Relaxed crystal structures

Sr2(O2)F2 (C2/m), relaxed in r2SCAN:
{"group": "C2/m", "cell": {"a": 7.322, "b": 3.784, "c": 13.141, "beta": 97.32}, "sites": [["Sr", "2a", 0, 0, 0], ["Sr", "4i", 0.2755, 0, 0.2374], ["Sr", "2c", 0, 0, 0.5], ["O", "4i", 0.7089, 0, 0.0838], ["O", "4i", 0.567, 0, 0.1547], ["F", "4i", 0.9658, 0, 0.3075], ["F", "4i", 0.3102, 0, 0.4309]]}

Ba2(O2)F2 (C2/m), relaxed in BEEF-vdW:
{"group": "C2/m", "cell": {"a": 7.892, "b": 4.101, "c": 14.196, "beta": 96.4}, "sites": [["Ba", "2a", 0, 0, 0], ["Ba", "4i", 0.2795, 0, 0.2341], ["Ba", "2c", 0, 0, 0.5], ["O", "4i", 0.7134, 0, 0.0879], ["O", "4i", 0.567, 0, 0.1471], ["F", "4i", 0.9688, 0, 0.3054], ["F", "4i", 0.3115, 0, 0.4295]]}
